Relaxed point defects in In2S3 (I41/amd)

Each is one defect in a periodic cell, named by the atoms that it adds and removes. Nearby atoms may have rearranged, and its site needn't be the most stable one. Unless it was free, the lattice is the bulk crystal's, which may come from another functional.

Mo in place of one In atom (In31MoS48, charge +1, atomic moments summing to 1.7 μB), relaxed in HSE06:
80
Lattice="-7.6751 -7.6751 0 7.6751 -7.6751 0 -3.8375 -3.8375 16.3348" pbc="T T T"
S -1.866 -13.433 0.016
S 1.865 -13.429 0.014
In -0.006 -11.506 0.002
S 1.869 -9.588 0.002
In -0.005 -7.673 0.015
S -1.872 -5.755 0.034
S 1.872 -5.758 0.033
In 0.004 -3.839 0.016
S -1.871 -1.924 0.003
In 0.004 -0.005 0.002
In -3.838 -9.593 1.507
In 3.836 -9.593 1.508
S 0.001 -15.249 2.532
S -0.001 -11.612 2.533
S -0.002 -7.574 2.548
S 0.002 -3.942 2.549
In -1.768 -13.431 2.656
In 1.768 -13.43 2.654
In -1.781 -5.757 2.679
In 1.781 -5.76 2.677
S -3.817 -11.692 2.885
S -3.86 -7.496 2.885
S 3.859 -7.497 2.887
S -3.859 -4.016 2.886
S -2.112 -5.756 5.326
S 2.109 -5.757 5.325
S -1.936 -13.431 5.407
S -5.741 -5.756 5.406
In -3.851 -11.367 5.493
In 3.847 -11.368 5.496
In -3.83 -7.819 5.496
In 3.822 -7.821 5.497
S -5.666 -9.579 5.633
S -2.016 -9.608 5.635
S 2.008 -9.61 5.632
S 5.661 -9.579 5.634
Mo -0.001 -13.432 6.685
In -0.002 -5.757 6.673
S -0.003 -15.243 8.08
S -0.003 -11.621 8.08
S -3.837 -11.467 8.131
S 3.831 -11.468 8.134
In -5.745 -9.615 8.141
In -1.938 -9.577 8.142
In 1.93 -9.578 8.141
In 5.736 -9.612 8.142
S -3.844 -7.723 8.133
S 3.836 -7.722 8.135
S -7.679 -11.453 8.171
S -0.002 -7.737 8.172
In -3.843 -13.431 9.652
In -3.835 -5.759 9.653
S -9.476 -9.556 10.641
S -5.877 -9.557 10.641
S -1.801 -9.635 10.641
S 1.798 -9.633 10.641
In -7.677 -11.37 10.834
In -0.001 -11.414 10.85
In -0.002 -7.822 10.835
In -7.677 -7.776 10.85
S -5.931 -13.432 11.006
S -1.755 -13.431 11.015
S 1.752 -13.434 11.015
S -1.747 -5.758 11.007
S -0.002 -15.186 13.481
S -7.678 -11.671 13.465
S 0.001 -11.678 13.482
S 0 -7.517 13.464
In -5.624 -13.421 13.662
In -2.051 -13.423 13.682
In -5.625 -5.764 13.683
In -2.054 -5.766 13.664
S -3.839 -15.231 13.812
S -3.838 -11.615 13.82
S -3.839 -7.574 13.82
S -3.838 -3.955 13.81
In -7.671 -9.597 14.853
In -0.003 -9.591 14.852
S -5.715 -13.425 16.327
S -1.962 -5.761 16.328

Mn in place of one In atom (In31MnS48, charge +4, atomic moments summing to 3.9 μB), loosely relaxed in HSE06:
80
Lattice="-7.6751 -7.6751 0 7.6751 -7.6751 0 -3.8375 -3.8375 16.3348" pbc="T T T"
S 1.872 -9.567 0.009
S -1.852 -5.696 0.014
S 1.895 -13.44 0.064
In -3.908 -9.69 1.364
In 3.893 -9.709 1.415
S -0.036 -15.255 2.506
S -0.003 -11.579 2.508
S -0.031 -7.269 2.547
In 2.093 -5.975 2.523
In -1.762 -13.392 2.605
In -2.144 -5.959 2.559
In 1.701 -13.433 2.704
S -3.939 -11.715 2.849
S -4 -7.625 2.823
S 3.968 -7.614 2.814
S -3.722 -3.99 3.001
S 0.015 -2.799 4.942
S 2.047 -5.79 5.246
S -2.053 -13.433 5.281
S -5.609 -5.726 5.304
S -2.105 -5.684 5.288
In -3.908 -11.532 5.538
S 2.484 -9.742 5.544
In -3.9 -7.615 5.519
In 3.883 -7.645 5.484
Mn -3.66 -3.844 5.512
S -2.339 -9.572 5.561
S -5.915 -9.662 5.687
S -1.725 -1.972 5.676
In 0.015 -13.509 6.724
In -0.013 -5.714 6.696
S 0.033 -7.798 8.028
S -3.775 -3.831 7.963
S -3.864 -11.492 8.13
S 0.003 -11.432 8.059
In -1.923 -9.607 8.1
In 1.963 -9.636 8.096
S -3.911 -7.79 8.101
S 3.914 -7.798 8.071
S -7.666 -7.794 8.226
S -7.648 -11.508 8.29
In -9.549 -9.682 8.314
In -5.76 -9.672 8.367
In -3.828 -13.496 9.65
In -3.85 -5.768 9.595
S -1.804 -9.577 10.613
S 1.85 -9.613 10.606
In -0.002 -11.358 10.754
S -9.518 -9.615 10.795
S -5.867 -9.591 10.84
In 0.036 -7.822 10.75
S 1.722 -13.391 10.917
In -7.675 -11.377 10.95
In -7.704 -7.807 10.885
S -1.737 -5.76 10.914
S -5.918 -13.465 10.991
S -1.745 -13.42 10.985
S -0.019 -11.646 13.437
S -3.879 -7.545 13.427
S -0.019 -7.49 13.418
S 0.002 -15.127 13.489
S -7.675 -11.699 13.539
In -5.635 -5.657 13.545
In -2.072 -5.729 13.532
In -5.611 -13.474 13.638
In -2.061 -13.399 13.636
S -3.807 -15.249 13.794
S -3.867 -11.611 13.812
S -3.825 -3.908 13.788
In -7.725 -9.551 14.803
In 0.019 -9.555 14.78
In -3.868 -7.761 15.843
S -5.722 -17.275 16.328
In -3.812 -15.375 16.3
S -5.709 -13.43 16.33
In -3.861 -11.553 16.321
S -2.038 -9.543 16.312
S -5.621 -5.865 16.284
S -2.09 -5.882 16.275
In -3.838 -3.859 16.311

Mn in place of one In atom (In31MnS48, charge +3, atomic moments summing to 4.5 μB), relaxed in HSE06:
80
Lattice="-7.6751 -7.6751 0 7.6751 -7.6751 0 -3.8375 -3.8375 16.3348" pbc="T T T"
S 1.875 -13.453 0.002
S -1.884 -13.449 0.016
S -1.875 -9.579 0.02
S 1.83 -9.532 0.013
In -0.076 -7.674 0.029
S 1.821 -5.695 0.003
S -1.822 -5.651 0.071
In 3.859 -9.709 1.386
In -3.9 -9.618 1.434
S 0.006 -15.259 2.507
S -0.025 -11.605 2.526
In -1.752 -13.431 2.647
S -0.013 -7.213 2.577
In 2.118 -5.955 2.565
In 1.751 -13.445 2.654
In -2.005 -5.681 2.734
S -3.876 -7.562 2.842
S -3.962 -4.055 2.818
S -3.906 -11.695 2.861
S 3.966 -7.637 2.85
S -0.693 -3.262 3.591
S -1.809 -2.564 5.001
S -2.095 -13.499 5.301
S -5.589 -5.742 5.335
S 1.977 -5.69 5.286
S -2.222 -5.791 5.383
In -3.863 -11.378 5.531
In -3.904 -7.861 5.495
Mn -3.821 -3.973 5.498
S 2.46 -9.711 5.587
S -2.05 -9.615 5.616
In 3.688 -7.558 5.554
S -5.698 -9.617 5.667
In 0.002 -13.498 6.714
In -0.093 -5.736 6.745
S -3.844 -11.488 8.144
S 0.01 -11.472 8.131
In 1.944 -9.695 8.122
In -1.928 -9.581 8.146
S 0.071 -7.768 8.115
S 3.91 -7.799 8.132
S -3.85 -7.717 8.146
S -3.732 -3.771 8.079
S -7.738 -11.397 8.198
In -5.754 -9.584 8.199
S -7.775 -7.828 8.19
In -1.99 -17.32 8.605
In -3.777 -5.738 9.648
In -3.781 -13.441 9.665
S 1.856 -9.607 10.644
S -5.808 -9.58 10.717
S -1.797 -9.572 10.658
In 0.002 -11.355 10.806
In 0.05 -7.816 10.795
S 1.758 -13.389 10.943
In -7.58 -11.372 10.918
In -7.614 -7.792 10.899
S -5.879 -13.445 11.005
S -1.714 -13.427 11.028
S -9.44 -9.591 11.028
S -1.667 -5.724 10.964
S -3.824 -7.531 13.439
S 0.039 -15.113 13.522
S -7.626 -11.668 13.55
S -0.006 -11.638 13.476
S 0.007 -7.478 13.454
In -5.618 -5.677 13.568
In -2.027 -5.694 13.572
In -5.603 -13.44 13.669
In -2.054 -13.375 13.672
S -3.808 -15.222 13.82
S -3.861 -11.582 13.841
S -3.826 -3.909 13.784
In -7.669 -9.534 14.842
In 0.02 -9.544 14.811
In -3.844 -7.757 15.852
In -3.828 -15.367 16.331
S -2.07 -5.865 16.3
S -5.612 -5.845 16.306
In -3.832 -3.848 16.307

Mn in place of one In atom (In31MnS48, charge +2, atomic moments summing to 2.5 μB), relaxed in HSE06:
80
Lattice="-7.6751 -7.6751 0 7.6751 -7.6751 0 -3.8375 -3.8375 16.3348" pbc="T T T"
S -1.835 -13.458 0.011
S 1.86 -13.447 0.045
In 0.013 -11.498 0.018
In -0.007 -7.684 0.03
S -1.861 -5.708 0.049
S 1.832 -5.72 0.011
S -1.899 -1.919 0.002
In -7.672 -7.711 0.091
In -0.011 -3.793 0.077
In -3.822 -9.573 1.508
In 3.819 -9.597 1.564
S 0.015 -11.602 2.542
S -0.003 -15.257 2.605
S 0.006 -7.55 2.557
S -0.008 -3.907 2.588
In -1.77 -13.411 2.677
In 1.773 -13.429 2.721
In -1.773 -5.74 2.726
In 1.782 -5.724 2.676
S -3.83 -11.673 2.846
S 3.839 -7.473 2.844
S -3.835 -7.471 2.856
S -3.84 -3.942 3.065
S -2.076 -13.446 5.308
S 2.074 -5.77 5.31
In 3.832 -7.781 5.45
S -5.513 -5.678 5.354
S -2.16 -5.678 5.355
Mn 3.836 -11.481 5.535
In -3.835 -11.372 5.485
In -3.838 -7.822 5.49
S 2.184 -9.775 5.583
S 5.485 -9.772 5.582
S -5.659 -9.591 5.629
S -2.015 -9.589 5.631
In 0.023 -13.411 6.659
In -0.023 -5.735 6.666
S 3.838 -11.495 7.975
S -3.839 -11.473 8.132
In 1.926 -9.603 8.143
In 5.75 -9.598 8.138
S 0.028 -7.753 8.117
S 3.835 -7.756 8.084
S -7.701 -7.749 8.115
S -3.836 -7.741 8.132
S -7.689 -11.443 8.164
S 0.014 -11.447 8.159
In -5.744 -9.605 8.157
In -1.929 -9.608 8.157
In -3.836 -13.455 9.625
In -3.84 -5.776 9.619
S -9.529 -9.623 10.657
S -5.891 -9.578 10.68
S -1.781 -9.576 10.679
S 1.854 -9.618 10.662
In -7.682 -11.378 10.799
In 0.01 -11.38 10.793
In -7.722 -7.811 10.77
In 0.046 -7.809 10.771
S -5.917 -13.438 11.002
S -1.756 -13.438 11.002
S 1.738 -13.428 10.989
S -1.74 -5.751 10.986
S -0.054 -15.217 13.459
S -7.631 -11.645 13.473
S -0.048 -11.645 13.468
S 0.052 -7.542 13.458
In -5.598 -13.432 13.652
In -2.071 -13.429 13.658
In 1.827 -13.431 13.668
In -1.838 -5.759 13.657
S -3.829 -15.259 13.825
S -3.837 -11.6 13.834
S -3.847 -7.378 13.838
S -3.844 -4.13 13.847
In -7.674 -9.588 14.892
In -0.001 -9.589 14.894
S -5.708 -13.429 16.312
S -1.954 -13.431 16.332
S -1.954 -5.753 16.314

Mn in place of one In atom (In31MnS48, charge +1, atomic moments summing to 1.4 μB), relaxed in HSE06:
80
Lattice="-7.6751 -7.6751 0 7.6751 -7.6751 0 -3.8375 -3.8375 16.3348" pbc="T T T"
S -1.856 -13.419 0.012
S 1.885 -13.414 0.042
In 0.02 -11.491 0.011
S 1.89 -9.586 0.024
In -7.667 -7.675 0.021
In -0.004 -7.673 0.023
S -1.884 -5.739 0.035
S 1.857 -5.739 0.004
In -0.024 -3.812 0.003
S -1.893 -1.909 0.015
In -3.841 -9.575 1.487
In 3.84 -9.637 1.579
S 0.01 -11.591 2.547
S -0.013 -3.911 2.54
S 0.013 -15.216 2.557
In -1.773 -13.402 2.642
S -0.009 -7.534 2.557
In 1.772 -5.716 2.632
In 1.801 -13.4 2.684
In -1.802 -5.723 2.678
S -3.839 -11.668 2.858
S -3.837 -7.497 2.868
S 3.837 -7.477 2.853
S -3.837 -3.979 3.09
S -2.045 -13.417 5.312
S 2.034 -5.734 5.31
S -5.509 -5.673 5.352
S -2.167 -5.672 5.35
In -3.837 -11.345 5.474
In -3.842 -7.815 5.486
In 3.82 -7.616 5.451
Mn -3.832 -3.951 5.538
S 2.375 -9.812 5.615
S 5.293 -9.818 5.618
S -5.67 -9.582 5.629
S -2.008 -9.578 5.631
In 0.053 -13.435 6.696
In -0.058 -5.754 6.7
S -3.835 -3.874 7.948
S -3.836 -11.476 8.118
S -7.723 -7.773 8.131
S 0.053 -7.771 8.13
S -3.836 -7.743 8.13
S 3.839 -7.737 8.084
S -7.696 -11.445 8.166
S 0.024 -11.449 8.16
In 1.963 -9.651 8.174
In -5.752 -9.598 8.16
In -1.918 -9.598 8.161
In -1.963 -1.974 8.181
In -3.831 -13.445 9.639
In -3.838 -5.758 9.611
S -9.538 -9.605 10.688
S -5.9 -9.591 10.675
S -1.775 -9.594 10.676
S 1.872 -9.607 10.68
In 0.035 -11.38 10.842
In -7.714 -7.806 10.82
In 0.043 -7.815 10.82
In -7.705 -11.379 10.851
S -5.923 -13.433 10.996
S -1.747 -13.428 11
S 1.755 -13.436 10.984
S -1.754 -5.764 10.984
S -0.005 -15.18 13.464
S -7.68 -11.679 13.476
S 0.005 -11.677 13.476
S 0.005 -7.504 13.463
In -5.614 -13.434 13.667
In -2.044 -13.431 13.683
In -2.065 -5.758 13.652
In -5.628 -5.75 13.669
S -3.825 -15.243 13.815
S -3.829 -11.618 13.828
S -3.853 -7.568 13.807
S -3.845 -3.936 13.824
In -7.677 -9.585 14.844
In 0.004 -9.584 14.848
S -5.705 -13.424 16.325
S -1.969 -5.751 16.316

Mn in place of one In atom (In31MnS48, atomic moments summing to 3.9 μB), relaxed in HSE06:
80
Lattice="-7.6751 -7.6751 0 7.6751 -7.6751 0 -3.8375 -3.8375 16.3348" pbc="T T T"
S -1.864 -13.427 0.023
S 1.865 -13.422 0.011
In -0.001 -11.497 0.004
In -7.663 -7.667 0.004
In -0.012 -7.665 0.006
S -1.867 -5.745 0.011
S 1.865 -5.749 0.022
In -0.002 -3.821 0.001
In -3.838 -9.578 1.5
In 3.836 -9.622 1.49
S 0.029 -15.209 2.535
S -0.004 -11.595 2.528
S -0.026 -7.529 2.536
S 0.006 -3.916 2.526
In -1.773 -13.42 2.679
In 1.812 -13.38 2.67
In -1.811 -5.701 2.67
In 1.775 -5.739 2.676
S 3.838 -7.512 2.847
S -3.837 -11.674 2.859
S -3.837 -7.499 2.864
S -3.838 -3.997 2.864
S -2.071 -13.449 5.316
S 2.072 -5.773 5.316
S -5.528 -5.668 5.336
S -2.145 -5.668 5.335
In -3.837 -11.374 5.49
Mn 3.839 -11.442 5.532
In -3.838 -7.781 5.499
In 3.838 -7.815 5.454
S 2.168 -9.75 5.622
S 5.508 -9.749 5.622
S -5.646 -9.578 5.64
S -2.03 -9.579 5.641
In 0.038 -13.431 6.665
In -0.037 -5.756 6.665
S -3.839 -11.473 8.134
S -7.714 -7.753 8.147
S 0.04 -7.753 8.147
S 3.838 -7.753 8.104
S -3.839 -3.838 8.149
S -7.677 -11.468 8.185
S 0.002 -11.468 8.185
In 1.953 -9.664 8.173
In -5.76 -9.585 8.163
In -1.917 -9.585 8.164
S -3.838 -7.724 8.155
In -1.955 -1.989 8.174
In -3.836 -13.458 9.626
In -3.838 -5.756 9.683
S -9.503 -9.598 10.695
S -5.871 -9.589 10.686
S -1.802 -9.59 10.684
S 1.829 -9.599 10.695
In -7.681 -11.375 10.844
In 0.007 -11.377 10.845
In -7.699 -7.812 10.82
In 0.024 -7.814 10.82
S -5.919 -13.439 11.004
S -1.758 -13.438 11.008
S 1.736 -13.443 11.023
S -1.735 -5.768 11.02
S -0.006 -15.182 13.475
S -7.672 -11.675 13.479
S -0.004 -11.676 13.483
S 0.005 -7.512 13.477
In -5.624 -13.432 13.66
In -2.056 -13.432 13.665
In -5.626 -5.756 13.667
In -2.047 -5.762 13.661
S -3.842 -15.242 13.81
S -3.841 -11.621 13.807
S -3.837 -7.566 13.808
S -3.834 -3.95 13.807
In -7.675 -9.585 14.844
In 0.002 -9.59 14.854
S -5.712 -13.421 16.319
S -1.975 -13.413 16.321
S -5.704 -5.739 16.32
S -1.963 -5.747 16.317

Mn in place of one In atom (In31MnS48, charge -1, atomic moments summing to 4.6 μB), relaxed in HSE06:
80
Lattice="-7.6751 -7.6751 0 7.6751 -7.6751 0 -3.8375 -3.8375 16.3348" pbc="T T T"
S -1.868 -13.426 0.02
S 1.872 -13.425 0.026
In 0.005 -11.506 0.009
In -7.664 -7.664 0.002
In -0.01 -7.66 0.006
S -1.874 -5.749 0.027
S 1.869 -5.748 0.019
In -0.008 -3.83 0.007
In -3.839 -9.582 1.494
In 3.836 -9.625 1.498
S 0.012 -15.23 2.521
S -0.012 -11.608 2.528
S -0.009 -7.551 2.523
S 0.011 -3.933 2.526
In -1.786 -13.435 2.691
In 1.796 -13.402 2.715
In 1.787 -5.756 2.69
In -1.797 -5.727 2.716
S -3.837 -11.671 2.848
S 3.839 -7.513 2.835
S -3.838 -7.511 2.852
S -3.838 -4.001 2.866
S -2.096 -13.431 5.312
S 2.098 -5.756 5.312
S -5.579 -5.744 5.319
S -2.093 -5.745 5.32
In -3.836 -11.376 5.501
Mn 3.839 -11.337 5.475
In 3.838 -7.874 5.482
In -3.837 -7.771 5.515
S -5.638 -9.587 5.646
S -2.035 -9.587 5.647
S 2.011 -9.589 5.635
S 5.665 -9.589 5.637
In 0.014 -13.462 6.644
In -0.011 -5.787 6.646
S 3.836 -11.494 8.104
In 1.932 -9.636 8.122
S 3.837 -7.723 8.147
In -1.932 -1.962 8.122
S -7.66 -11.491 8.178
S -3.838 -11.46 8.157
S -0.013 -11.491 8.178
In -5.767 -9.591 8.166
In -1.908 -9.592 8.166
S -7.676 -7.727 8.196
S -3.837 -7.73 8.17
S 0.004 -7.728 8.198
In -3.836 -13.447 9.642
In -3.839 -5.721 9.642
S -9.501 -9.609 10.663
S -5.876 -9.607 10.697
S -1.799 -9.608 10.696
S 1.826 -9.609 10.664
In -7.692 -11.391 10.814
In 0.018 -11.393 10.814
In -7.696 -7.825 10.826
In 0.021 -7.827 10.828
S -5.922 -13.439 11.023
S -1.754 -13.438 11.026
S 1.751 -13.444 11.026
S -1.752 -5.768 11.024
S -0.004 -15.19 13.48
S -7.678 -11.673 13.479
S 0.001 -11.676 13.479
S 0.002 -7.517 13.479
In -5.629 -13.425 13.659
In -2.05 -13.428 13.665
In -5.627 -5.754 13.661
In -2.049 -5.757 13.654
S -3.841 -15.234 13.815
S -3.839 -11.618 13.812
S -3.838 -7.564 13.812
S -3.836 -3.945 13.808
In -7.675 -9.594 14.854
In 0.002 -9.597 14.853
S -5.708 -13.426 16.313
S -1.973 -13.42 16.316
S -1.966 -5.753 16.31
S -5.707 -5.747 16.314

Mn in place of one In atom (In31MnS48, charge -2, atomic moments summing to 3.9 μB), relaxed in HSE06:
80
Lattice="-7.6751 -7.6751 0 7.6751 -7.6751 0 -3.8375 -3.8375 16.3348" pbc="T T T"
In 0.005 -15.335 0.007
S -1.873 -13.422 0.025
S 1.861 -13.423 0.048
In -0.001 -11.504 0.011
In -0.006 -7.66 0.008
S -1.872 -5.75 0.028
In -0.006 -3.83 0.011
S 1.862 -5.746 0.051
In -3.824 -9.587 1.509
In 3.849 -9.624 1.511
S 0.005 -15.23 2.533
S -0.027 -11.596 2.536
S -0.036 -7.555 2.532
S -0.008 -3.919 2.535
In -1.793 -13.432 2.69
In 1.784 -13.391 2.724
In 1.76 -5.753 2.714
In -1.815 -5.717 2.708
S 3.828 -7.508 2.845
S -3.848 -11.686 2.855
S -3.848 -7.503 2.856
S -3.848 -4.01 2.866
S -2.098 -13.439 5.322
S -2.097 -5.75 5.329
S 2.096 -5.761 5.327
S -5.58 -5.747 5.329
In -3.833 -11.373 5.498
Mn 3.838 -11.368 5.486
In 3.843 -7.908 5.465
In -3.834 -7.789 5.499
S -5.652 -9.59 5.63
S -2.018 -9.591 5.623
S 2.013 -9.616 5.623
S 5.667 -9.62 5.615
In 0.013 -13.458 6.654
In -0.015 -5.782 6.654
S 3.84 -11.479 8.101
In 1.933 -9.637 8.112
S 3.843 -7.742 8.137
In -1.93 -1.965 8.107
S -7.667 -11.484 8.187
S -0.008 -11.484 8.186
S -3.834 -11.449 8.153
In -5.769 -9.594 8.155
In -1.902 -9.592 8.154
S -3.834 -7.75 8.164
S -7.68 -7.733 8.201
S 0.004 -7.731 8.201
In -3.836 -13.452 9.623
In -3.837 -5.729 9.625
S -9.499 -9.598 10.659
S -5.87 -9.596 10.69
S -1.802 -9.599 10.696
S 1.821 -9.601 10.658
In -7.69 -11.381 10.835
In 0.011 -11.387 10.833
In -7.694 -7.81 10.836
In 0.015 -7.811 10.837
S -5.912 -13.434 11.007
S -1.761 -13.436 11.012
S 1.762 -13.44 11.012
S -1.756 -5.761 11.011
S 0.008 -15.167 13.484
S -7.666 -11.688 13.478
S 0.01 -11.692 13.478
S 0.014 -7.494 13.481
In -5.612 -13.425 13.641
In -5.61 -5.756 13.648
In -2.036 -13.429 13.666
In -2.033 -5.759 13.66
S -3.826 -15.244 13.813
S -3.822 -11.61 13.808
S -3.821 -7.573 13.813
S -3.819 -3.939 13.808
In -7.692 -9.589 14.843
In -0.019 -9.592 14.841
S -5.708 -13.423 16.303
S -1.965 -13.421 16.322
S -5.708 -5.747 16.306
S -1.962 -5.749 16.32
